Relaxed structures from a DFT study of the C54 TiSi2(001) / Si-terminated fluorite NiSi2(111) junction

They can include metastable forms and reference structures, such as a clean host or a free molecule. Learned potentials proposed many of the starting structures, and made any amorphous part.

The stack (Ni48Si166Ti35), relaxed in r2SCAN under constraints:
249
Lattice="12.8821 0 0 6.4289 11.1864 0 0 0 36" pbc="T T F"
Ti 6.441 0 6.5
Si 9.231 0.539 6.5
Si 11.93 1.059 6.5
Ti 1.839 1.598 6.5
Si 4.629 2.137 6.5
Si 7.328 2.658 6.5
Ti 10.118 3.196 6.5
Si 12.909 3.735 6.5
Si 2.725 4.256 6.5
Ti 5.516 4.794 6.5
Si 8.306 5.333 6.5
Si 11.005 5.854 6.5
Ti 13.795 6.392 6.5
Si 16.586 6.931 6.5
Si 6.402 7.452 6.5
Ti 9.193 7.99 6.5
Si 11.983 8.529 6.5
Si 14.682 9.05 6.5
Ti 17.472 9.588 6.5
Si 7.381 10.127 6.5
Si 10.08 10.648 6.5
Ti 0 0 8.618
Si 2.79 0.539 8.618
Si 5.489 1.059 8.618
Ti 8.28 1.598 8.618
Si 11.07 2.137 8.618
Si 13.769 2.658 8.618
Ti 3.677 3.196 8.618
Si 6.468 3.735 8.618
Si 9.166 4.256 8.618
Ti 11.957 4.794 8.618
Si 14.747 5.333 8.618
Si 4.564 5.854 8.618
Ti 7.354 6.392 8.618
Si 10.145 6.931 8.618
Si 12.844 7.452 8.618
Ti 15.634 7.99 8.618
Si 5.542 8.529 8.618
Si 8.241 9.05 8.618
Ti 11.031 9.588 8.618
Si 13.822 10.127 8.618
Si 16.521 10.648 8.618
Si 7.767 0.272 10.735
Ti 10.589 0.79 10.724
Si 8.767 2.95 10.741
Ti 9.661 5.589 10.727
Si 15.116 6.663 10.747
Ti 5.055 7.188 10.724
Si 7.861 7.714 10.739
Ti 13.329 8.8 10.736
Si 16.118 9.333 10.722
Si 5.945 9.848 10.736
Ti 8.723 10.394 10.746
Si 13.375 1.343 10.761
Si 3.191 1.844 10.766
Ti 5.979 2.393 10.759
Si 11.461 3.468 10.756
Ti 14.254 3.998 10.765
Si 4.19 4.513 10.756
Si 6.865 5.037 10.759
Si 12.436 6.157 10.771
Si 10.565 8.23 10.772
Si 11.514 10.925 10.787
Si 9.634 1.861 12.78
Si 10.588 4.531 12.847
Ti 3.225 5.608 12.833
Si 5.992 6.117 12.839
Si 8.701 6.605 12.839
Si 17.012 8.312 12.811
Ti 6.901 8.778 12.83
Si 9.661 9.293 12.821
Ti 15.171 10.397 12.818
Si 17.986 10.882 12.834
Si 1.34 0.306 12.904
Si 6.926 1.314 12.886
Ti 12.414 2.398 12.873
Si 2.362 2.909 12.889
Si 5.026 3.453 12.897
Ti 7.81 3.96 12.915
Si 13.303 5.12 12.885
Si 14.255 7.758 12.859
Si 12.392 9.827 12.887
Ti 4.149 0.825 12.96
Ti 11.467 7.173 12.989
Si 16.607 7.025 14.837
Si 9.355 0.552 14.892
Si 12.03 0.93 14.947
Ti 10.294 3.061 14.885
Si 15.35 4.327 14.861
Si 6.386 7.389 14.933
Ti 9.04 7.971 14.942
Si 14.866 9.003 14.862
Si 10.01 10.528 14.948
Si 7.61 2.475 15.012
Si 12.884 3.898 14.988
Ti 5.401 4.846 14.999
Si 8.149 5.439 14.963
Ti 13.842 6.504 15.026
Si 11.669 8.711 15.044
Ti 17.516 9.539 15.046
Si 7.341 10.16 14.978
Ti 12.967 11.136 15.024
Ti 1.858 1.639 15.169
Si 4.791 2.14 15.171
Si 10.838 5.631 15.417
Si 3.525 3.534 16.808
Si 13.245 8.968 16.782
Si 6.625 9.053 16.985
Si 6.61 1.619 17.059
Si 13.015 1.561 17.116
Si 13.056 5.296 17.109
Si 6.742 5.359 17.1
Si 16.303 7.148 17.12
Si 16.272 10.893 17.08
Si 9.79 3.547 17.237
Si 9.92 7.206 17.201
Si 9.834 10.908 17.236
Ni 14.075 10.898 17.848
Ni 10.898 1.629 17.926
Ni 4.451 1.661 17.864
Ni 14.181 3.396 17.856
Ni 4.548 5.301 17.889
Ni 7.749 7.249 17.943
Ni 14.161 7.167 17.901
Ni 17.361 9.054 17.896
Ni 7.675 3.435 18.012
Ni 10.948 5.363 17.997
Ni 10.991 9.042 18.001
Ni 7.679 10.93 18.004
Si 15.255 5.281 18.614
Si 15.198 9.057 18.639
Si 2.337 1.594 18.725
Si 8.758 1.564 18.674
Si 5.552 3.46 18.716
Si 12.018 3.462 18.656
Si 8.774 5.347 18.687
Si 5.583 7.2 18.651
Si 12.043 7.21 18.742
Si 8.799 9.087 18.699
Si 18.417 10.928 18.656
Si 11.971 10.952 18.673
Si 4.486 1.625 20.183
Si 10.929 1.611 20.206
Si 14.178 3.453 20.164
Si 4.501 5.32 20.176
Si 7.711 7.222 20.221
Si 14.161 7.189 20.189
Si 10.954 9.06 20.24
Si 17.362 9.056 20.179
Si 7.696 10.93 20.249
Si 14.121 10.912 20.161
Si 7.696 3.443 20.256
Si 10.945 5.349 20.26
Ni 8.786 1.578 21.046
Ni 12.026 3.468 21.031
Ni 8.775 5.33 21.04
Ni 15.23 5.324 21.018
Ni 5.554 7.195 21.035
Ni 15.214 9.066 21.027
Ni 18.421 10.927 21.039
Ni 11.986 10.951 21.049
Ni 2.353 1.605 21.076
Ni 5.554 3.466 21.077
Ni 12.017 7.2 21.093
Ni 8.794 9.068 21.068
Si 13.077 1.601 21.848
Si 9.863 3.458 21.836
Si 16.287 7.197 21.838
Si 6.625 9.064 21.845
Si 6.639 1.605 21.864
Si 3.41 3.474 21.866
Si 6.627 5.336 21.851
Si 13.09 5.329 21.857
Si 9.854 7.195 21.854
Si 13.073 9.077 21.852
Si 9.851 10.932 21.871
Si 16.286 10.913 21.859
Si 2.342 1.606 23.373
Si 8.783 1.606 23.373
Si 5.56 3.47 23.373
Si 12.001 3.47 23.373
Si 8.779 5.334 23.373
Si 15.22 5.334 23.373
Si 5.556 7.199 23.373
Si 11.997 7.199 23.373
Si 8.775 9.063 23.373
Si 15.216 9.063 23.373
Si 11.993 10.928 23.373
Si 18.434 10.928 23.373
Ni 6.633 1.606 24.195
Ni 13.074 1.606 24.195
Ni 3.411 3.471 24.195
Ni 9.852 3.471 24.195
Ni 6.629 5.335 24.195
Ni 13.07 5.335 24.195
Ni 9.848 7.2 24.195
Ni 16.289 7.2 24.195
Ni 6.625 9.064 24.195
Ni 13.066 9.064 24.195
Ni 9.844 10.928 24.195
Ni 16.285 10.928 24.195
Si 4.484 1.607 25.017
Si 10.925 1.607 25.017
Si 7.703 3.472 25.017
Si 14.144 3.472 25.017
Si 4.48 5.336 25.017
Si 10.921 5.336 25.017
Si 7.699 7.201 25.017
Si 14.14 7.201 25.017
Si 10.917 9.065 25.017
Si 17.358 9.065 25.017
Si 7.695 10.929 25.017
Si 14.136 10.929 25.017
Si 6.631 1.608 26.536
Si 13.072 1.608 26.536
Si 3.408 3.472 26.536
Si 9.849 3.472 26.536
Si 6.627 5.336 26.536
Si 13.068 5.336 26.536
Si 9.845 7.201 26.536
Si 16.286 7.201 26.536
Si 6.623 9.065 26.536
Si 13.064 9.065 26.536
Si 9.841 10.93 26.536
Si 16.282 10.93 26.536
Ni 4.481 1.608 27.359
Ni 10.922 1.608 27.359
Ni 7.7 3.473 27.359
Ni 14.141 3.473 27.359
Ni 4.477 5.337 27.359
Ni 10.918 5.337 27.359
Ni 7.696 7.202 27.359
Ni 14.137 7.202 27.359
Ni 10.914 9.066 27.359
Ni 17.355 9.066 27.359
Ni 7.692 10.93 27.359
Ni 14.133 10.93 27.359
Si 2.332 1.609 28.181
Si 8.773 1.609 28.181
Si 5.551 3.474 28.181
Si 11.992 3.474 28.181
Si 8.769 5.338 28.181
Si 15.21 5.338 28.181
Si 5.547 7.202 28.181
Si 11.988 7.202 28.181
Si 8.765 9.067 28.181
Si 15.206 9.067 28.181
Si 11.984 10.931 28.181
Si 18.425 10.931 28.181

The stack (Ni48Si166Ti35), relaxed in r2SCAN under constraints:
249
Lattice="12.8821 0 0 6.4289 11.1864 0 0 0 36" pbc="T T F"
Ti 6.441 0 6.5
Si 9.231 0.539 6.5
Si 11.93 1.059 6.5
Ti 1.839 1.598 6.5
Si 4.629 2.137 6.5
Si 7.328 2.658 6.5
Ti 10.118 3.196 6.5
Si 12.909 3.735 6.5
Si 2.725 4.256 6.5
Ti 5.516 4.794 6.5
Si 8.306 5.333 6.5
Si 11.005 5.854 6.5
Ti 13.795 6.392 6.5
Si 16.586 6.931 6.5
Si 6.402 7.452 6.5
Ti 9.193 7.99 6.5
Si 11.983 8.529 6.5
Si 14.682 9.05 6.5
Ti 17.472 9.588 6.5
Si 7.381 10.127 6.5
Si 10.08 10.648 6.5
Ti 0 0 8.618
Si 2.79 0.539 8.618
Si 5.489 1.059 8.618
Ti 8.28 1.598 8.618
Si 11.07 2.137 8.618
Si 13.769 2.658 8.618
Ti 3.677 3.196 8.618
Si 6.468 3.735 8.618
Si 9.166 4.256 8.618
Ti 11.957 4.794 8.618
Si 14.747 5.333 8.618
Si 4.564 5.854 8.618
Ti 7.354 6.392 8.618
Si 10.145 6.931 8.618
Si 12.844 7.452 8.618
Ti 15.634 7.99 8.618
Si 5.542 8.529 8.618
Si 8.241 9.05 8.618
Ti 11.031 9.588 8.618
Si 13.822 10.127 8.618
Si 16.521 10.648 8.618
Si 13.384 1.346 10.742
Ti 14.259 3.998 10.717
Si 6.846 5.069 10.747
Ti 9.654 5.589 10.724
Si 12.451 6.118 10.735
Ti 5.048 7.199 10.738
Si 7.835 7.74 10.729
Si 10.536 8.262 10.739
Si 5.92 9.855 10.743
Ti 8.736 10.38 10.729
Si 7.786 0.249 10.771
Ti 10.585 0.79 10.76
Si 3.199 1.851 10.759
Ti 5.982 2.399 10.763
Si 8.789 2.914 10.751
Si 11.472 3.439 10.757
Si 4.146 4.553 10.759
Si 15.158 6.644 10.758
Ti 13.321 8.797 10.753
Si 16.119 9.324 10.788
Si 11.52 10.938 10.777
Si 1.351 0.249 12.794
Si 2.306 2.947 12.812
Ti 7.832 4.004 12.83
Si 10.592 4.5 12.831
Si 13.285 5.02 12.831
Si 8.738 6.714 12.809
Ti 11.497 7.185 12.82
Si 14.273 7.683 12.832
Ti 6.898 8.798 12.843
Ti 4.14 0.817 12.936
Si 6.941 1.319 12.903
Si 9.62 1.85 12.891
Ti 12.418 2.359 12.91
Si 5.072 3.553 12.86
Ti 16.068 5.594 12.936
Si 5.971 6.153 12.864
Si 16.997 8.229 12.892
Si 9.711 9.309 12.86
Si 12.367 9.885 12.906
Si 17.969 10.897 12.897
Ti 15.169 10.395 12.959
Si 8.349 5.407 14.84
Ti 1.903 1.535 14.869
Si 4.426 2.507 14.948
Si 7.117 2.717 14.877
Si 11.03 5.782 14.896
Si 6.635 7.366 14.879
Si 7.5 10.159 14.938
Ti 10.027 3.212 15.019
Si 12.718 3.838 14.977
Ti 13.677 6.348 14.991
Si 16.323 7.08 15.043
Ti 9.279 7.918 15.033
Si 11.966 8.542 14.994
Si 14.623 8.905 14.963
Ti 17.576 9.519 15.038
Ti 6.49 0.012 15.125
Si 9.461 0.525 15.091
Si 12.072 0.916 15.062
Si 2.43 4.144 15.061
Ti 5.601 4.88 15.06
Si 10.141 10.525 15.054
Si 8.231 1.752 16.776
Si 5.054 7.191 16.797
Si 11.395 7.248 16.97
Si 11.497 3.523 17.129
Si 8.196 5.347 17.143
Si 8.155 9.114 17.085
Si 17.815 11.014 17.147
Si 4.958 3.467 17.165
Si 14.721 5.349 17.19
Si 11.365 10.933 17.188
Si 1.758 1.709 17.332
Si 14.596 9.121 17.273
Ni 6.106 1.587 17.907
Ni 9.3 3.492 17.899
Ni 6.034 5.374 17.903
Ni 12.538 5.43 17.949
Ni 9.253 7.252 17.916
Ni 5.96 9.093 17.865
Ni 15.662 11.046 17.914
Ni 12.467 1.63 18.024
Ni 15.758 7.234 17.991
Ni 9.253 10.964 18.011
Ni 2.852 3.538 18.129
Ni 12.44 9.098 18.055
Si 7.134 3.489 18.644
Si 10.364 5.392 18.642
Si 7.087 7.253 18.648
Si 3.937 1.636 18.705
Si 10.327 1.658 18.734
Si 13.556 3.532 18.721
Si 13.577 7.262 18.719
Si 10.315 9.091 18.726
Si 16.74 9.14 18.7
Si 7.091 10.94 18.686
Si 3.926 5.403 18.759
Si 13.546 10.954 18.759
Si 6.08 1.636 20.208
Si 9.27 3.51 20.193
Si 6.047 5.384 20.2
Si 12.492 5.404 20.23
Si 9.256 7.241 20.202
Si 6.013 9.097 20.18
Si 15.693 11.001 20.218
Si 12.474 1.636 20.279
Si 2.835 3.535 20.342
Si 15.727 7.246 20.251
Si 12.469 9.105 20.292
Si 9.267 10.969 20.271
Ni 7.119 3.519 21.046
Ni 10.333 5.379 21.045
Ni 7.108 7.252 21.048
Ni 3.927 1.646 21.081
Ni 10.331 1.659 21.102
Ni 13.54 3.516 21.086
Ni 3.913 5.398 21.126
Ni 13.573 7.248 21.097
Ni 10.319 9.099 21.1
Ni 16.762 9.134 21.076
Ni 7.107 10.951 21.064
Ni 13.559 10.969 21.112
Si 1.754 1.643 21.865
Si 8.185 1.662 21.89
Si 4.984 3.521 21.887
Si 11.397 3.525 21.886
Si 8.183 5.386 21.862
Si 14.63 5.381 21.886
Si 11.406 7.237 21.879
Si 4.969 7.267 21.885
Si 8.175 9.098 21.888
Si 14.629 9.111 21.901
Si 11.404 10.966 21.888
Si 17.842 10.98 21.888
Si 3.895 1.654 23.404
Si 10.336 1.654 23.404
Si 7.113 3.518 23.404
Si 13.554 3.518 23.404
Si 3.891 5.383 23.404
Si 10.332 5.383 23.404
Si 7.109 7.247 23.404
Si 13.55 7.247 23.404
Si 10.328 9.112 23.404
Si 16.769 9.112 23.404
Si 7.105 10.976 23.404
Si 13.546 10.976 23.404
Ni 1.746 1.655 24.226
Ni 8.187 1.655 24.226
Ni 4.964 3.519 24.226
Ni 11.405 3.519 24.226
Ni 8.183 5.384 24.226
Ni 14.624 5.384 24.226
Ni 4.96 7.248 24.226
Ni 11.401 7.248 24.226
Ni 8.179 9.113 24.226
Ni 14.62 9.113 24.226
Ni 11.397 10.977 24.226
Ni 17.838 10.977 24.226
Si 6.037 1.656 25.048
Si 12.478 1.656 25.048
Si 2.815 3.52 25.048
Si 9.256 3.52 25.048
Si 6.033 5.385 25.048
Si 12.474 5.385 25.048
Si 9.252 7.249 25.048
Si 15.693 7.249 25.048
Si 6.029 9.113 25.048
Si 12.47 9.113 25.048
Si 9.248 10.978 25.048
Si 15.689 10.978 25.048
Si 1.743 1.656 26.568
Si 8.184 1.656 26.568
Si 4.961 3.52 26.568
Si 11.402 3.52 26.568
Si 8.18 5.385 26.568
Si 14.621 5.385 26.568
Si 4.957 7.249 26.568
Si 11.398 7.249 26.568
Si 8.176 9.114 26.568
Si 14.617 9.114 26.568
Si 11.394 10.978 26.568
Si 17.835 10.978 26.568
Ni 6.035 1.657 27.39
Ni 12.476 1.657 27.39
Ni 2.812 3.521 27.39
Ni 9.253 3.521 27.39
Ni 6.031 5.386 27.39
Ni 12.472 5.386 27.39
Ni 9.249 7.25 27.39
Ni 15.69 7.25 27.39
Ni 6.027 9.114 27.39
Ni 12.468 9.114 27.39
Ni 9.245 10.979 27.39
Ni 15.686 10.979 27.39
Si 3.885 1.658 28.212
Si 10.326 1.658 28.212
Si 7.104 3.522 28.212
Si 13.545 3.522 28.212
Si 3.881 5.387 28.212
Si 10.322 5.387 28.212
Si 7.1 7.251 28.212
Si 13.541 7.251 28.212
Si 10.318 9.115 28.212
Si 16.759 9.115 28.212
Si 7.096 10.98 28.212
Si 13.537 10.98 28.212

The stack (Ni48Si166Ti35), relaxed in r2SCAN under constraints:
249
Lattice="12.8821 0 0 6.4289 11.1864 0 0 0 36" pbc="T T F"
Ti 6.441 0 6.5
Si 9.231 0.539 6.5
Si 11.93 1.059 6.5
Ti 1.839 1.598 6.5
Si 4.629 2.137 6.5
Si 7.328 2.658 6.5
Ti 10.118 3.196 6.5
Si 12.909 3.735 6.5
Si 2.725 4.256 6.5
Ti 5.516 4.794 6.5
Si 8.306 5.333 6.5
Si 11.005 5.854 6.5
Ti 13.795 6.392 6.5
Si 16.586 6.931 6.5
Si 6.402 7.452 6.5
Ti 9.193 7.99 6.5
Si 11.983 8.529 6.5
Si 14.682 9.05 6.5
Ti 17.472 9.588 6.5
Si 7.381 10.127 6.5
Si 10.08 10.648 6.5
Ti 0 0 8.618
Si 2.79 0.539 8.618
Si 5.489 1.059 8.618
Ti 8.28 1.598 8.618
Si 11.07 2.137 8.618
Si 13.769 2.658 8.618
Ti 3.677 3.196 8.618
Si 6.468 3.735 8.618
Si 9.166 4.256 8.618
Ti 11.957 4.794 8.618
Si 14.747 5.333 8.618
Si 4.564 5.854 8.618
Ti 7.354 6.392 8.618
Si 10.145 6.931 8.618
Si 12.844 7.452 8.618
Ti 15.634 7.99 8.618
Si 5.542 8.529 8.618
Si 8.241 9.05 8.618
Ti 11.031 9.588 8.618
Si 13.822 10.127 8.618
Si 16.521 10.648 8.618
Si 7.764 0.272 10.735
Ti 10.588 0.79 10.724
Si 8.769 2.95 10.741
Ti 9.662 5.588 10.727
Si 15.116 6.664 10.747
Ti 5.054 7.188 10.722
Si 7.858 7.714 10.737
Ti 13.328 8.801 10.736
Si 16.118 9.334 10.722
Si 5.944 9.849 10.735
Ti 8.721 10.395 10.746
Si 13.374 1.344 10.763
Si 3.19 1.843 10.766
Ti 5.979 2.393 10.76
Si 11.463 3.466 10.757
Ti 14.254 3.999 10.767
Si 4.19 4.513 10.756
Si 6.863 5.037 10.759
Si 12.432 6.158 10.771
Si 10.564 8.231 10.772
Si 11.514 10.925 10.788
Si 9.631 1.858 12.781
Si 10.586 4.525 12.848
Ti 3.224 5.607 12.834
Si 5.989 6.118 12.838
Si 8.697 6.605 12.832
Si 17.01 8.312 12.81
Ti 6.9 8.778 12.827
Si 9.662 9.294 12.82
Ti 15.17 10.396 12.818
Si 17.983 10.88 12.833
Si 1.338 0.303 12.907
Si 6.928 1.315 12.888
Ti 12.414 2.4 12.879
Si 2.357 2.905 12.892
Si 5.024 3.451 12.897
Ti 7.806 3.958 12.915
Si 13.31 5.135 12.882
Si 14.255 7.76 12.859
Si 12.389 9.826 12.888
Ti 4.146 0.823 12.963
Ti 11.459 7.172 12.987
Si 16.611 7.023 14.837
Si 9.354 0.549 14.893
Si 12.037 0.922 14.946
Ti 10.298 3.048 14.887
Si 15.35 4.318 14.859
Si 6.388 7.397 14.932
Ti 9.046 7.963 14.938
Si 14.869 9.004 14.863
Si 7.607 2.482 15.023
Si 12.861 3.944 14.98
Ti 5.404 4.842 15
Si 8.115 5.456 14.958
Ti 13.863 6.507 15.033
Si 11.672 8.707 15.041
Ti 17.518 9.536 15.046
Si 7.343 10.149 14.979
Si 10.009 10.522 14.95
Ti 12.97 11.133 15.025
Ti 1.865 1.629 15.172
Si 4.8 2.141 15.165
Si 10.736 5.62 15.423
Si 3.525 3.526 16.807
Si 13.245 8.962 16.78
Si 6.622 9.046 16.989
Si 6.606 1.608 17.064
Si 13.016 1.553 17.12
Si 6.737 5.347 17.113
Si 13.052 5.286 17.112
Si 16.299 7.142 17.121
Si 16.27 10.888 17.08
Si 9.789 3.541 17.237
Si 9.914 7.212 17.213
Si 9.831 10.903 17.24
Ni 10.896 1.625 17.926
Ni 4.448 1.656 17.87
Ni 14.18 3.388 17.861
Ni 4.545 5.295 17.891
Ni 14.158 7.159 17.901
Ni 17.357 9.049 17.898
Ni 14.074 10.89 17.851
Ni 7.675 3.424 18.012
Ni 10.942 5.362 17.995
Ni 7.743 7.241 17.951
Ni 10.988 9.041 18.009
Ni 7.676 10.921 18.009
Si 15.251 5.273 18.616
Si 15.194 9.049 18.642
Si 2.334 1.586 18.729
Si 8.757 1.555 18.677
Si 5.55 3.454 18.718
Si 12.015 3.459 18.654
Si 8.77 5.339 18.69
Si 5.577 7.195 18.654
Si 12.04 7.205 18.743
Si 8.795 9.08 18.706
Si 11.97 10.948 18.677
Si 18.413 10.923 18.657
Si 4.482 1.619 20.187
Si 10.926 1.605 20.207
Si 14.174 3.446 20.168
Si 4.497 5.314 20.179
Si 7.706 7.215 20.227
Si 14.157 7.181 20.19
Si 10.95 9.055 20.247
Si 17.358 9.05 20.181
Si 14.118 10.904 20.164
Si 7.693 3.435 20.258
Si 10.94 5.344 20.26
Si 7.692 10.923 20.254
Ni 8.783 1.57 21.049
Ni 12.022 3.463 21.032
Ni 8.771 5.322 21.043
Ni 15.226 5.317 21.02
Ni 5.549 7.189 21.039
Ni 15.21 9.058 21.03
Ni 18.417 10.921 21.041
Ni 2.349 1.597 21.081
Ni 5.551 3.46 21.08
Ni 12.013 7.193 21.096
Ni 8.789 9.061 21.073
Ni 11.983 10.945 21.054
Si 9.859 3.451 21.839
Si 16.282 7.189 21.842
Si 6.62 9.057 21.848
Si 6.636 1.599 21.867
Si 13.072 1.595 21.851
Si 3.407 3.467 21.868
Si 6.623 5.33 21.855
Si 13.086 5.322 21.86
Si 9.85 7.187 21.857
Si 13.069 9.07 21.855
Si 9.847 10.925 21.874
Si 16.282 10.906 21.862
Si 2.337 1.598 23.376
Si 8.778 1.598 23.376
Si 5.556 3.463 23.376
Si 11.997 3.463 23.376
Si 8.774 5.327 23.376
Si 15.215 5.327 23.376
Si 5.551 7.191 23.376
Si 11.993 7.191 23.376
Si 8.77 9.056 23.376
Si 15.211 9.056 23.376
Si 11.989 10.92 23.376
Si 18.43 10.92 23.376
Ni 6.629 1.599 24.198
Ni 13.07 1.599 24.198
Ni 3.406 3.464 24.198
Ni 9.847 3.464 24.198
Ni 6.625 5.328 24.198
Ni 13.066 5.328 24.198
Ni 9.843 7.192 24.198
Ni 16.284 7.192 24.198
Ni 6.621 9.057 24.198
Ni 13.062 9.057 24.198
Ni 9.839 10.921 24.198
Ni 16.28 10.921 24.198
Si 4.48 1.6 25.02
Si 10.921 1.6 25.02
Si 7.698 3.464 25.02
Si 14.139 3.464 25.02
Si 4.476 5.329 25.02
Si 10.917 5.329 25.02
Si 7.694 7.193 25.02
Si 14.135 7.193 25.02
Si 10.913 9.058 25.02
Si 17.354 9.058 25.02
Si 7.69 10.922 25.02
Si 14.131 10.922 25.02
Si 6.626 1.6 26.54
Si 13.067 1.6 26.54
Si 3.404 3.465 26.54
Si 9.845 3.465 26.54
Si 6.622 5.329 26.54
Si 13.063 5.329 26.54
Si 9.841 7.193 26.54
Si 16.282 7.193 26.54
Si 6.618 9.058 26.54
Si 13.059 9.058 26.54
Si 9.836 10.922 26.54
Si 16.278 10.922 26.54
Ni 4.477 1.601 27.362
Ni 10.918 1.601 27.362
Ni 7.695 3.465 27.362
Ni 14.136 3.465 27.362
Ni 4.473 5.33 27.362
Ni 10.914 5.33 27.362
Ni 7.691 7.194 27.362
Ni 14.132 7.194 27.362
Ni 10.91 9.059 27.362
Ni 17.351 9.059 27.362
Ni 7.687 10.923 27.362
Ni 14.128 10.923 27.362
Si 2.328 1.602 28.184
Si 8.769 1.602 28.184
Si 5.546 3.466 28.184
Si 11.987 3.466 28.184
Si 8.765 5.331 28.184
Si 15.206 5.331 28.184
Si 5.542 7.195 28.184
Si 11.983 7.195 28.184
Si 8.761 9.06 28.184
Si 15.202 9.06 28.184
Si 11.979 10.924 28.184
Si 18.42 10.924 28.184
